Relaxed structures: Al0.4375Ga0.5625N/AlN on AlN(0001)

Each layer is strained to the substrate's lattice, and an alloy is one quasirandom cell.

A superlattice of the two layers (Al35Ga13N48), relaxed in r2SCAN:
96
Lattice="6.204 0 0 -3.102 5.3728 0 0 0 30.3095" pbc="T T T"
N 0.033 1.807 0.646
N 3.067 1.81 0.634
N 1.553 4.439 0.642
N -1.554 4.478 0.662
Al 1.555 0.895 1.261
Ga 4.648 0.895 1.275
Al -0.001 3.583 1.252
Al 3.102 3.578 1.259
N 0.001 3.584 3.138
N 1.589 0.914 3.159
N 4.617 0.912 3.227
N 3.101 3.54 3.155
Ga 0.009 1.794 3.819
Al 3.093 1.797 3.826
Ga -1.553 4.476 3.816
Ga 1.554 4.466 3.835
N 3.095 1.832 5.734
N 0.004 1.795 5.763
N -1.584 4.459 5.774
N 1.581 4.454 5.795
Ga 1.555 0.894 6.42
Ga 4.647 0.901 6.407
Ga -0.007 3.584 6.434
Al 3.106 3.577 6.405
N 3.142 3.602 8.301
N 1.52 0.875 8.383
N 4.687 0.918 8.366
N -0.035 3.564 8.395
Al 0.006 1.792 8.994
Ga 3.101 1.8 8.989
Al -1.556 4.476 8.993
Ga 1.562 4.473 8.987
N 0.037 1.808 10.89
N 3.07 1.815 10.937
N 1.559 4.44 10.942
N -1.556 4.478 10.905
Al 1.55 0.893 11.523
Ga 4.659 0.901 11.543
Al -0.005 3.58 11.509
Al 3.111 3.584 11.54
N 1.585 0.914 13.423
N 3.106 3.543 13.433
N -0.002 3.581 13.399
N 4.622 0.916 13.492
Ga 0.009 1.795 14.099
Al 3.095 1.794 14.09
Ga -1.549 4.479 14.092
Ga 1.551 4.469 14.095
N 3.098 1.792 15.997
N 0.003 1.794 16.058
N -1.55 4.477 16.052
N 1.549 4.474 16.055
Al 1.557 0.899 16.63
Al 4.646 0.899 16.621
Al 0 3.582 16.641
Al 3.102 3.575 16.627
N 1.553 0.896 18.521
N 4.649 0.897 18.516
N -0.001 3.582 18.527
N 3.102 3.579 18.52
Al -0.001 1.79 19.116
Al 3.102 1.791 19.121
Al -1.552 4.478 19.118
Al 1.551 4.478 19.116
N -0.001 1.79 21.007
N 3.102 1.791 21.01
N -1.552 4.478 21.009
N 1.551 4.478 21.007
Al 1.55 0.895 21.606
Al 4.653 0.895 21.606
Al 0 3.582 21.603
Al 3.101 3.582 21.606
N 1.55 0.895 23.496
N 4.653 0.895 23.497
N 0 3.581 23.495
N 3.101 3.582 23.496
Al -0.001 1.791 24.094
Al 3.101 1.791 24.093
Al -1.551 4.477 24.092
Al 1.55 4.477 24.093
N -0.001 1.791 25.984
N 3.102 1.79 25.984
N -1.551 4.477 25.981
N 1.55 4.477 25.984
Al 1.55 0.894 26.578
Al 4.653 0.895 26.581
Al -0.002 3.582 26.58
Al 3.102 3.582 26.577
N 1.55 0.892 28.466
N 4.653 0.895 28.474
N -0.003 3.582 28.471
N 3.103 3.583 28.466
Al 0.002 1.79 29.066
Al 3.099 1.792 29.059
Al -1.553 4.478 29.073
Al 1.552 4.474 29.063
